Relaxed structures from a DFT study of these cases:
- tricarbonyl(trimethylenemethane)ruthenium adsorbed on a full inhibitor layer of trimethoxy(propyl)silane (bound by Si(nPr)(OMe)3 + H* → SiC5H13O2* + CH4O; 2.0 per nm²) on amorphous TiO2 with 4.1 OH per nm²
- the reaction [C5H13O2Si]* + Ru(tmm)(CO)3 → [C5H13O2Si]Ru(tmm)(CO)2* + CO (Ru(tmm)(CO)3 = tricarbonyl(trimethylenemethane)ruthenium) at a full inhibitor layer of trimethoxy(propyl)silane (bound by Si(nPr)(OMe)3 + H* → SiC5H13O2* + CH4O; 2.0 per nm²) on amorphous TiO2 with 4.1 OH per nm²
- the reaction Ru(tmm)(CO)3 → Ru(tmm)(CO)2* + CO (Ru(tmm)(CO)3 = tricarbonyl(trimethylenemethane)ruthenium) at a full inhibitor layer of trimethoxy(propyl)silane (bound by Si(nPr)(OMe)3 + H* → SiC5H13O2* + CH4O; 2.0 per nm²) on amorphous TiO2 with 4.1 OH per nm²
- the reaction O-H* + Ru(tmm)(CO)3 → O-Ru(CO)3(tmm·H)* (Ru(tmm)(CO)3 = tricarbonyl(trimethylenemethane)ruthenium) at a full inhibitor layer of trimethoxy(propyl)silane (bound by Si(nPr)(OMe)3 + H* → SiC5H13O2* + CH4O; 2.0 per nm²) on amorphous TiO2 with 4.1 OH per nm²
- tricarbonyl(trimethylenemethane)ruthenium adsorbed on a full inhibitor layer of trimethoxy(propyl)silane (bound by Si(nPr)(OMe)3 + H* → SiC5H13O2* + CH4O; 2.0 per nm²), less one molecule per cell, on amorphous TiO2 with 4.1 OH per nm²
- the reaction O-H* + Ru(tmm)(CO)3 → O-Ru(CO)3(tmm·H)* (Ru(tmm)(CO)3 = tricarbonyl(trimethylenemethane)ruthenium) at a full inhibitor layer of trimethoxy(propyl)silane (bound by Si(nPr)(OMe)3 + H* → SiC5H13O2* + CH4O; 2.0 per nm²), less one molecule per cell, on amorphous TiO2 with 4.1 OH per nm²
- the reaction Ru(tmm)(CO)3 → Ru(tmm)(CO)2* + CO (Ru(tmm)(CO)3 = tricarbonyl(trimethylenemethane)ruthenium) at a full inhibitor layer of trimethoxy(propyl)silane (bound by Si(nPr)(OMe)3 + H* → SiC5H13O2* + CH4O; 2.0 per nm²), less one molecule per cell, on amorphous TiO2 with 4.1 OH per nm²
- the reaction [C5H13O2Si]* + Ru(tmm)(CO)3 → [C5H13O2Si]Ru(tmm)(CO)2* + CO (Ru(tmm)(CO)3 = tricarbonyl(trimethylenemethane)ruthenium) at a full inhibitor layer of trimethoxy(propyl)silane (bound by Si(nPr)(OMe)3 + H* → SiC5H13O2* + CH4O; 2.0 per nm²), less one molecule per cell, on amorphous TiO2 with 4.1 OH per nm²

They can include metastable forms and reference structures, such as a clean host or a free molecule. Learned potentials proposed many of the starting structures, and made any amorphous part.

A slab (C22H48O84RuSi3Ti36), relaxed in r2SCAN+rVV10 with the first 47 atoms held:
194
Lattice="13 0 0 -6.5 11.2583 0 0 0 30" pbc="T T F"
O 7.145 3.862 6
O -3.152 5.491 6.403
O 4.19 3.112 6.476
O 3.922 0.177 6.751
Ti 8.773 4.061 6.781
O -2.293 8.465 6.923
O 9.6 2.466 7.042
Ti 5.65 3.967 7.069
Ti -2.344 6.75 7.476
Ti 3.905 1.723 7.724
O 5.365 5.664 7.66
Ti -2.189 10.043 7.885
O -0.652 6.258 7.987
Ti 9.406 1.253 8.396
O 8.118 4.448 8.43
O 4.618 8.38 8.356
O 4.009 11.092 8.418
O 5.609 2.754 8.466
O 7.615 0.843 8.588
O 2.293 1.978 8.579
O -0.467 9.516 8.633
O -3.709 9.711 8.83
Ti 5.281 6.845 9.042
O 4.681 0.531 9.054
O -3.212 6.684 9.059
O 7.301 7.459 9.077
O 1.489 4.777 9.332
O 6.505 10.214 9.357
Ti 4.756 9.804 9.48
Ti 6.247 1.338 9.596
Ti 8.244 5.801 9.605
Ti 0.101 5.889 9.558
Ti -5.105 9.102 9.731
O 9.809 2.031 9.945
O 3.756 6.204 9.909
Ti 1.299 1.832 10.098
Ti 0.307 9.35 10.187
O 2.165 9.78 10.227
O -0.526 1.768 10.281
O 6.402 5.481 10.282
O 0.693 7.411 10.531
Ti 2.87 4.807 10.566
O -1.097 5.112 10.661
O 4.293 3.589 10.766
O 5.373 8.192 10.752
O -0.17 11.157 10.923
O 1.778 0.325 10.963
O 6.782 2.572 11.053
Ti 10.989 1.416 11.201
O 8.899 5.048 11.159
O 1.81 3.076 11.347
O -1.389 8.985 11.284
O 4.388 10.709 11.294
Ti 5.811 4.256 11.439
O -4.375 8.735 11.407
Ti -2.452 4.95 11.834
Ti 2.651 10.129 11.967
O 8.755 0.712 12.145
O 10.691 3.059 12.138
O 1.978 5.525 12.1
Ti 1.512 7.294 12.296
Ti -2.854 8.565 12.331
O 4.719 5.602 12.386
Ti 5.083 7.521 12.377
O 3.122 8.136 12.358
O 0.917 9.352 12.417
O -2.437 6.763 12.532
Ti -0.771 10.42 12.609
Ti 2.107 0.031 12.722
Ti 7.433 1.834 12.665
O -2.718 10.576 12.758
O 6.826 7.033 12.986
O 11.888 1.182 13.073
Ti 1.871 3.337 13.217
O 6.349 3.857 13.3
O 6.232 0.741 13.46
O -5.697 10.277 13.452
O 2.089 1.583 13.6
O 5.38 8.905 13.612
O -2.162 4.762 13.777
O 0.428 6.848 13.812
Ti -1.452 2.984 13.861
H 0.158 5.919 13.894
Ti 5.33 10.79 13.934
O 0.272 3.651 13.967
O -1.145 9.173 14.002
O 8.382 2.566 14.097
O -3.787 8.158 14.064
Ti 7.296 8.359 14.083
O 3.469 10.545 14.093
O 3.281 3.924 14.208
Ti 4.769 4.919 14.19
Ti -2.908 6.428 14.431
O 4.248 6.59 14.724
H 7.082 0.296 14.985
Ti 7.503 4.127 15.032
O 8.585 5.55 15.012
O 1.491 8.727 15.192
Ti -0.326 8.233 15.255
O 10.753 2.437 15.353
O 7.831 0.267 15.608
O 5.914 4.704 15.646
O -1.625 6.876 15.571
O 5.894 11.218 15.599
O 6.73 7.854 15.727
Ti 9.05 1.802 15.755
Ti 2.659 9.936 15.757
H 1.595 2.16 15.917
O -4.725 10.308 16.057
H -2.677 10.589 16.123
Ti 5.004 7.447 16.158
O 4.102 8.986 16.34
O 8.123 3.109 16.509
Si 0.645 0.062 16.668
H 1.188 4.559 16.664
H -3.256 9.003 16.658
C -3.462 10.073 16.679
O 9.887 0.377 16.804
H 10.857 0.365 16.753
O -0.585 9.188 16.81
C 1.263 1.788 16.891
H -0.637 2.816 16.97
H 3.881 3.909 17.351
H 2.173 1.709 17.5
C 0.295 2.783 17.54
C 0.865 4.193 17.645
H 7.663 6.459 17.583
H 6.337 0.891 17.698
O 4.827 6.606 17.746
H -3.45 10.414 17.721
H 5.482 3.275 17.771
O 1.806 9.589 17.768
H -2.975 5.777 17.948
H 0.115 4.886 18.033
H 7.275 8.841 18.013
H 7.756 4.794 18.09
Si 0.161 9.769 18.121
O 6.604 10.816 18.124
C 4.492 3.512 18.166
H 1.73 4.224 18.313
C 7.907 5.819 18.437
H 0.026 2.429 18.538
H 4.033 2.596 18.542
C 6.308 0.261 18.592
H -0.875 7.08 18.575
H 3.235 8.454 18.748
C 6.692 9.503 18.659
C 9.375 6.01 18.796
H 5.69 9.082 18.777
H 3.482 10.221 18.803
C 2.746 9.42 18.856
H 5.289 0.323 18.992
H -3.426 7.044 19.096
H 0.824 7.044 19.108
H 8.328 0.695 19.233
H 11.334 0.886 19.226
H 7.216 2.898 19.181
O 4.565 4.429 19.245
Si 5.148 5.952 19.215
C -0.175 7.426 19.341
O -0.175 8.849 19.421
C 7.314 0.784 19.634
H 9.665 5.366 19.633
C 6.955 6.112 19.598
H 7.171 9.556 19.64
H 10.585 2.496 19.724
H 2.221 9.466 19.809
C 11.013 1.545 20.023
C 7.073 2.233 20.036
H 7.125 7.126 19.982
O 2.044 0.758 20.162
H 2.505 5.799 20.198
H -0.48 7.031 20.308
H 6.059 2.386 20.41
H 7.172 5.444 20.442
O 4.355 6.757 20.394
H 7.277 0.147 20.525
C 1.097 1.095 20.71
H 7.772 2.538 20.819
C 3.08 6.397 20.909
H 5.142 10.358 20.883
H 2.524 7.308 21.138
C 10.628 0.978 21.277
O 0.137 4.672 21.277
C -0.07 3.556 21.436
Ru -0.455 1.702 21.658
C 4.846 11.058 21.654
H 3.199 5.816 21.826
H 9.985 2.885 22.085
C 10.416 1.922 22.329
H 4.685 10.641 22.64
H 10.232 1.558 23.332
C 0.304 1.505 23.404
O 0.723 1.37 24.459

A slab (C22H48O84RuSi3Ti36), relaxed in r2SCAN+rVV10 with the first 47 atoms held:
194
Lattice="13 0 0 -6.5 11.2583 0 0 0 30" pbc="T T F"
O 7.145 3.862 6
O -3.152 5.491 6.403
O 4.19 3.112 6.476
O 3.922 0.177 6.751
Ti 8.773 4.061 6.781
O -2.293 8.465 6.923
O 9.6 2.466 7.042
Ti 5.65 3.967 7.069
Ti -2.344 6.75 7.476
Ti 3.905 1.723 7.724
O 5.365 5.664 7.66
Ti -2.189 10.043 7.885
O -0.652 6.258 7.987
Ti 9.406 1.253 8.396
O 8.118 4.448 8.43
O 4.618 8.38 8.356
O 4.009 11.092 8.418
O 5.609 2.754 8.466
O 7.615 0.843 8.588
O 2.293 1.978 8.579
O -0.467 9.516 8.633
O -3.709 9.711 8.83
Ti 5.281 6.845 9.042
O 4.681 0.531 9.054
O -3.212 6.684 9.059
O 7.301 7.459 9.077
O 1.489 4.777 9.332
O 6.505 10.214 9.357
Ti 4.756 9.804 9.48
Ti 6.247 1.338 9.596
Ti 8.244 5.801 9.605
Ti 0.101 5.889 9.558
Ti -5.105 9.102 9.731
O 9.809 2.031 9.945
O 3.756 6.204 9.909
Ti 1.299 1.832 10.098
Ti 0.307 9.35 10.187
O 2.165 9.78 10.227
O -0.526 1.768 10.281
O 6.402 5.481 10.282
O 0.693 7.411 10.531
Ti 2.87 4.807 10.566
O -1.097 5.112 10.661
O 4.293 3.589 10.766
O 5.373 8.192 10.752
O -0.17 11.157 10.923
O 1.778 0.325 10.963
O 6.781 2.571 11.057
Ti 10.988 1.419 11.203
O 8.892 5.049 11.16
O 1.822 3.08 11.33
O -1.386 8.988 11.295
O 4.392 10.707 11.308
Ti 5.812 4.255 11.441
O -4.367 8.719 11.4
Ti -2.461 4.957 11.832
Ti 2.642 10.137 11.972
O 8.753 0.721 12.144
O 10.685 3.065 12.125
O 1.977 5.521 12.099
Ti 1.508 7.294 12.295
Ti -2.854 8.567 12.334
O 4.723 5.584 12.405
Ti 5.074 7.499 12.365
O 3.117 8.124 12.357
O 0.916 9.352 12.421
O -2.436 6.764 12.543
Ti -0.774 10.428 12.614
Ti 2.095 0.047 12.73
Ti 7.439 1.852 12.676
O -2.724 10.589 12.759
O 6.828 7.026 12.96
O 11.867 1.194 13.083
Ti 1.847 3.367 13.187
O 6.377 3.851 13.3
O -5.733 10.267 13.378
O 6.242 0.75 13.462
O 2.004 1.608 13.592
O 5.356 8.876 13.608
O -2.263 4.742 13.783
O 0.431 6.841 13.816
Ti -1.471 2.999 13.854
O 0.227 3.749 13.866
H 0.17 5.906 13.888
Ti 5.307 10.769 13.895
Ti 7.291 8.367 14.035
O -1.14 9.194 14.022
O 8.408 2.561 14.12
O -3.794 8.174 14.058
O 3.449 10.528 14.074
O 3.28 3.907 14.168
Ti 4.783 4.874 14.215
Ti -2.954 6.425 14.433
O 4.307 6.545 14.773
H 7.11 0.321 14.988
O 8.522 5.581 15.045
Ti 7.512 4.102 15.061
O 1.473 8.734 15.199
Ti -0.335 8.207 15.252
O 10.805 2.444 15.384
O -1.648 6.857 15.544
O 7.85 0.285 15.621
O 5.884 11.133 15.568
H 0.721 2.456 15.657
O 5.888 4.548 15.684
O 6.765 7.929 15.711
Ti 9.097 1.811 15.772
Ti 2.646 9.938 15.756
O -4.602 10.596 15.887
H -2.551 10.755 16.059
Ti 5.05 7.486 16.156
O 4.076 8.976 16.343
H 3.049 2.277 16.441
H 1.872 4.55 16.376
Si 0.677 0.212 16.541
O 8.195 3.126 16.539
H -3.243 9.197 16.54
C 0.913 2.035 16.643
C -3.389 10.277 16.569
H 10.894 0.335 16.699
O 9.927 0.365 16.79
O -0.581 9.071 16.861
C 2.259 2.563 17.145
H 0.106 2.415 17.28
C 2.228 4.082 17.298
H 6.105 0.717 17.472
H 3.209 4.5 17.525
H 7.963 6.708 17.579
H -3.412 10.606 17.613
O 4.976 6.632 17.742
H 9.638 4.861 17.797
O 1.809 9.623 17.783
H 7.327 8.974 18.016
H 2.512 2.1 18.106
H 1.547 4.373 18.103
H -2.625 6.43 18.14
Si 0.16 9.734 18.136
O -6.146 11.007 18.068
H 7.144 4.474 18.384
C 6.194 0.24 18.453
C 9.632 5.708 18.488
H 5.649 9.366 18.457
C 8.244 6.327 18.567
C 6.689 9.678 18.554
H 4.843 3.244 18.748
H -0.366 6.934 18.726
H 3.326 8.606 18.767
H 3.427 10.385 18.829
H 5.195 0.274 18.905
H 11.511 1.385 18.888
H 10.821 3.095 18.898
C 2.758 9.528 18.876
H 8.213 0.854 18.972
C 7.178 5.339 19.058
H 7.014 2.095 19.199
Si 5.483 6.072 19.187
H 8.273 7.195 19.235
C 7.19 1.023 19.328
C 11.502 2.372 19.333
H -3.061 5.343 19.472
O -0.109 8.862 19.485
H 1.185 7.226 19.553
C 0.115 7.458 19.559
H 6.951 9.663 19.612
C 4.563 3.588 19.75
O 4.42 4.997 19.81
H 2.227 9.527 19.826
C -0.301 2.839 19.966
H 3.602 3.14 20.009
H 7.466 4.939 20.039
H 0.515 0.85 20.191
O 5.428 7.388 20.159
H -1.087 4.834 20.27
H 5.317 3.244 20.464
H -0.315 7.102 20.494
C 0.462 1.834 20.635
C -0.43 4.074 20.673
C 7.087 0.668 20.806
H 0.767 10.865 20.984
H 6.085 0.888 21.185
H 1.304 2.143 21.244
H 0.406 4.426 21.267
H 7.8 1.238 21.403
C 5.742 7.305 21.542
Ru 11.477 2.329 21.569
C 10.844 0.533 21.722
H 6.811 7.124 21.693
C 9.809 3.223 21.832
O 3.989 10.703 21.763
O 8.823 3.791 21.968
H 5.176 6.504 22.028
H 5.477 8.255 22.007
C -0.888 2.519 23.365
O -0.467 2.645 24.421

A slab (C22H48O84RuSi3Ti36), relaxed in r2SCAN+rVV10 with the first 47 atoms held:
194
Lattice="13 0 0 -6.5 11.2583 0 0 0 30" pbc="T T F"
O 7.145 3.862 6
O -3.152 5.491 6.403
O 4.19 3.112 6.476
O 3.922 0.177 6.751
Ti 8.773 4.061 6.781
O -2.293 8.465 6.923
O 9.6 2.466 7.042
Ti 5.65 3.967 7.069
Ti -2.344 6.75 7.476
Ti 3.905 1.723 7.724
O 5.365 5.664 7.66
Ti -2.189 10.043 7.885
O -0.652 6.258 7.987
Ti 9.406 1.253 8.396
O 8.118 4.448 8.43
O 4.618 8.38 8.356
O 4.009 11.092 8.418
O 5.609 2.754 8.466
O 7.615 0.843 8.588
O 2.293 1.978 8.579
O -0.467 9.516 8.633
O -3.709 9.711 8.83
Ti 5.281 6.845 9.042
O 4.681 0.531 9.054
O -3.212 6.684 9.059
O 7.301 7.459 9.077
O 1.489 4.777 9.332
O 6.505 10.214 9.357
Ti 4.756 9.804 9.48
Ti 6.247 1.338 9.596
Ti 8.244 5.801 9.605
Ti 0.101 5.889 9.558
Ti -5.105 9.102 9.731
O 9.809 2.031 9.945
O 3.756 6.204 9.909
Ti 1.299 1.832 10.098
Ti 0.307 9.35 10.187
O 2.165 9.78 10.227
O -0.526 1.768 10.281
O 6.402 5.481 10.282
O 0.693 7.411 10.531
Ti 2.87 4.807 10.566
O -1.097 5.112 10.661
O 4.293 3.589 10.766
O 5.373 8.192 10.752
O -0.17 11.157 10.923
O 1.778 0.325 10.963
O 6.781 2.573 11.057
Ti 10.988 1.415 11.2
O 8.894 5.045 11.159
O 1.813 3.081 11.336
O -1.383 8.983 11.292
O 4.388 10.706 11.296
Ti 5.809 4.26 11.443
O -4.37 8.735 11.406
Ti -2.457 4.95 11.831
Ti 2.652 10.129 11.967
O 8.759 0.714 12.146
O 10.688 3.058 12.129
O 1.977 5.521 12.101
Ti 1.514 7.295 12.294
Ti -2.852 8.564 12.331
O 4.722 5.601 12.394
Ti 5.087 7.517 12.378
O 3.122 8.134 12.36
O 0.92 9.35 12.42
O -2.44 6.761 12.534
Ti -0.767 10.418 12.616
Ti 2.11 0.038 12.721
Ti 7.441 1.839 12.665
O -2.715 10.577 12.759
O 6.834 7.045 12.973
O 11.875 1.184 13.078
Ti 1.862 3.358 13.199
O 6.353 3.864 13.304
O -5.708 10.286 13.434
O 6.241 0.743 13.461
O 2.077 1.599 13.579
O 5.374 8.903 13.622
O -2.213 4.749 13.777
O 0.436 6.843 13.815
Ti -1.463 2.988 13.857
O 0.252 3.68 13.924
H 0.166 5.912 13.888
Ti 5.324 10.791 13.939
O -1.135 9.183 14.022
O 8.388 2.571 14.104
O -3.785 8.167 14.062
Ti 7.303 8.377 14.066
O 3.464 10.544 14.096
O 3.266 3.937 14.198
Ti 4.771 4.903 14.207
Ti -2.938 6.42 14.429
O 4.291 6.587 14.736
H 7.1 0.318 14.962
Ti 7.494 4.114 15.046
O 8.542 5.565 15.026
O 1.479 8.735 15.209
Ti -0.33 8.204 15.258
O 10.773 2.445 15.368
O -1.64 6.851 15.55
O 7.838 0.285 15.599
O 5.901 11.224 15.602
O 5.882 4.608 15.676
O 6.756 7.895 15.722
Ti 9.067 1.814 15.761
H 1.431 2.254 15.754
Ti 2.645 9.95 15.763
O -4.692 10.385 16.012
Ti 5.028 7.495 16.143
H -2.639 10.576 16.146
H 0.814 4.623 16.345
O 4.085 9.006 16.358
O 8.152 3.124 16.523
Si 0.681 0.141 16.631
H 10.87 0.367 16.729
H -3.301 9.014 16.652
C -3.462 10.092 16.674
O 9.901 0.386 16.798
C 1.267 1.888 16.769
O -0.6 9.074 16.856
H 2.267 1.855 17.224
H -0.659 2.784 17.191
H 6.08 0.755 17.356
C 0.824 4.32 17.396
C 0.375 2.869 17.54
H 7.888 6.55 17.642
O 4.926 6.624 17.714
H -3.472 10.426 17.717
H 1.838 4.471 17.775
O 1.768 9.658 17.786
H 0.158 4.99 17.944
H 4.37 3.475 17.992
H 9.513 4.658 17.983
H 7.185 8.92 18.004
Si 0.114 9.792 18.115
O -6.283 10.951 18.127
H -2.743 6.236 18.262
C 6.136 0.305 18.352
H 6.993 4.352 18.404
H 0.359 2.589 18.597
C 9.503 5.537 18.632
C 8.118 6.176 18.646
C 6.619 9.62 18.623
H 5.576 9.303 18.653
H 5.122 0.343 18.77
H -0.576 7.058 18.832
H 3.23 8.606 18.815
H 3.405 10.383 18.818
C 2.702 9.556 18.888
H 8.136 0.916 18.952
H 6.947 2.181 19.048
H 11.443 0.907 19.134
C 4.156 3.507 19.067
C 7.011 5.21 19.088
Si 5.307 5.945 19.142
C 7.097 1.116 19.241
H 3.157 3.102 19.236
H 8.129 7.052 19.304
H 10.688 2.553 19.479
O -0.185 8.992 19.499
H 4.879 2.874 19.589
O 4.191 4.832 19.575
H 9.801 5.221 19.637
H 0.999 7.277 19.634
C -0.053 7.58 19.637
H 7.022 9.598 19.638
H 2.165 9.609 19.835
C 11.057 1.608 19.862
H 7.245 4.794 20.078
O 5.17 7.168 20.224
O 2.003 0.68 20.404
H -0.496 7.293 20.589
C 6.907 0.838 20.726
C 1.034 1.098 20.846
H 5.032 10.455 20.916
H 5.884 1.074 21.034
O 0.135 4.731 21.033
H 0.577 11.045 20.967
C 10.543 1.121 21.102
H 7.588 1.44 21.331
C -0.11 3.641 21.282
Ru -0.565 1.819 21.62
C 5.275 6.951 21.623
C 4.686 11.209 21.613
H 9.878 3.085 21.734
H 6.281 6.615 21.899
H 4.548 6.208 21.962
C 10.263 2.132 22.076
H 5.077 7.897 22.129
H 4.418 10.859 22.603
H 9.974 1.83 23.075
C 0.029 1.728 23.436
O 0.346 1.667 24.534

A slab (C15H42O81Si3Ti36), relaxed in r2SCAN+rVV10 with the first 47 atoms held:
177
Lattice="13 0 0 -6.5 11.2583 0 0 0 30" pbc="T T F"
O 7.145 3.862 6
O -3.152 5.491 6.403
O 4.19 3.112 6.476
O 3.922 0.177 6.751
Ti 8.773 4.061 6.781
O -2.293 8.465 6.923
O 9.6 2.466 7.042
Ti 5.65 3.967 7.07
Ti -2.344 6.75 7.475
Ti 3.905 1.723 7.724
O 5.365 5.664 7.66
Ti -2.189 10.043 7.885
O -0.652 6.258 7.987
Ti 9.406 1.253 8.396
O 8.118 4.448 8.43
O 4.618 8.38 8.356
O 4.009 11.092 8.418
O 5.609 2.754 8.466
O 7.615 0.843 8.588
O 2.293 1.978 8.579
O -0.467 9.516 8.633
O -3.709 9.711 8.83
Ti 5.281 6.845 9.042
O 4.681 0.531 9.054
O -3.212 6.684 9.059
O 7.301 7.459 9.077
O 1.489 4.777 9.332
O 6.505 10.214 9.357
Ti 4.756 9.804 9.48
Ti 6.247 1.338 9.596
Ti 8.244 5.801 9.605
Ti 0.101 5.889 9.558
Ti -5.105 9.102 9.731
O 9.809 2.031 9.945
O 3.756 6.204 9.909
Ti 1.299 1.832 10.098
Ti 0.307 9.35 10.187
O 2.165 9.78 10.227
O -0.526 1.768 10.281
O 6.402 5.481 10.282
O 0.693 7.411 10.531
Ti 2.87 4.807 10.566
O -1.097 5.112 10.661
O 4.293 3.589 10.766
O 5.373 8.192 10.752
O -0.17 11.157 10.923
O 1.778 0.325 10.963
O 6.783 2.572 11.052
Ti 10.989 1.417 11.202
O 8.897 5.047 11.159
O 1.811 3.075 11.349
O -1.391 8.987 11.282
O 4.387 10.71 11.294
Ti 5.813 4.254 11.437
O -4.372 8.733 11.405
Ti -2.453 4.95 11.834
Ti 2.65 10.129 11.966
O 8.756 0.714 12.145
O 10.692 3.059 12.138
O 1.978 5.526 12.1
Ti 1.511 7.295 12.296
Ti -2.854 8.566 12.331
O 4.72 5.601 12.382
Ti 5.081 7.52 12.377
O 3.12 8.137 12.358
O 0.915 9.353 12.416
O -2.438 6.764 12.531
Ti -0.774 10.424 12.606
Ti 2.103 0.036 12.725
Ti 7.437 1.835 12.665
O -2.72 10.582 12.756
O 6.824 7.036 12.987
O 11.885 1.183 13.081
Ti 1.869 3.339 13.218
O 6.351 3.857 13.298
O -5.703 10.278 13.443
O 6.234 0.741 13.46
O 2.076 1.585 13.61
O 5.375 8.906 13.609
O -2.171 4.761 13.777
O 0.429 6.845 13.811
Ti -1.453 2.985 13.864
H 0.157 5.916 13.893
Ti 5.326 10.787 13.939
O 0.268 3.661 13.965
O -1.152 9.168 13.995
O 8.387 2.569 14.095
O -3.79 8.159 14.064
Ti 7.294 8.363 14.084
O 3.462 10.548 14.09
O 3.282 3.923 14.206
Ti 4.769 4.918 14.186
Ti -2.913 6.429 14.429
O 4.248 6.593 14.713
H 7.083 0.304 14.985
Ti 7.502 4.128 15.028
O 8.581 5.553 15.014
Ti -0.33 8.229 15.246
O 1.486 8.732 15.187
O 10.761 2.439 15.362
O 7.829 0.274 15.611
O 5.913 4.704 15.643
O -1.626 6.874 15.568
O 5.883 11.181 15.613
O 6.724 7.862 15.727
Ti 9.054 1.807 15.756
Ti 2.654 9.941 15.751
H 1.353 2.246 15.947
O -4.713 10.328 16.027
H -2.66 10.563 16.068
Ti 4.997 7.448 16.15
O 4.091 8.983 16.335
O 8.121 3.111 16.506
H -3.268 9.003 16.646
C -3.451 10.077 16.643
Si 0.639 0.039 16.676
O 9.878 0.38 16.808
H 10.848 0.368 16.785
O -0.586 9.178 16.807
C 1.167 1.791 16.924
H 0.818 4.548 16.892
H -0.79 2.643 17.253
H 3.794 3.892 17.338
H 2.143 1.766 17.427
H 7.611 6.45 17.565
H 6.284 0.844 17.725
C 0.19 2.651 17.736
H 5.426 3.303 17.703
O 4.796 6.595 17.732
H -3.421 10.442 17.676
O 1.81 9.589 17.766
C 0.657 4.095 17.876
H -3.013 5.836 17.912
C 4.442 3.505 18.13
H 7.749 4.788 18.07
H 7.318 8.803 18.07
Si 0.166 9.737 18.123
O 6.667 10.785 18.146
H 1.599 4.156 18.428
H -0.087 4.697 18.403
C 7.874 5.816 18.417
H 4.024 2.57 18.507
C 6.284 0.215 18.622
H -0.879 7.015 18.56
H 0.052 2.208 18.726
H 3.26 8.476 18.738
H 5.662 9.054 18.663
C 6.675 9.461 18.66
C 9.339 6.044 18.768
H 0.879 7.032 18.84
H 3.479 10.245 18.8
C 2.756 9.433 18.851
H 5.268 0.254 19.032
H -3.487 7.08 19.075
H 8.297 0.704 19.236
H 7.116 2.873 19.174
O 4.518 4.411 19.217
Si 5.114 5.931 19.196
C -0.091 7.353 19.237
O -0.141 8.768 19.4
C 7.286 0.77 19.649
H 9.654 5.399 19.594
C 6.92 6.084 19.583
H 7.039 9.495 19.689
H 2.23 9.462 19.804
C 7.01 2.216 20.039
H 7.082 7.093 19.981
H 2.478 5.769 20.208
H -0.236 6.891 20.214
H 5.997 2.343 20.427
H 7.141 5.406 20.417
O 4.325 6.731 20.381
H 7.274 0.139 20.544
H 7.711 2.555 20.804
C 3.052 6.386 20.903
H 2.495 7.303 21.107
H 3.172 5.832 21.837
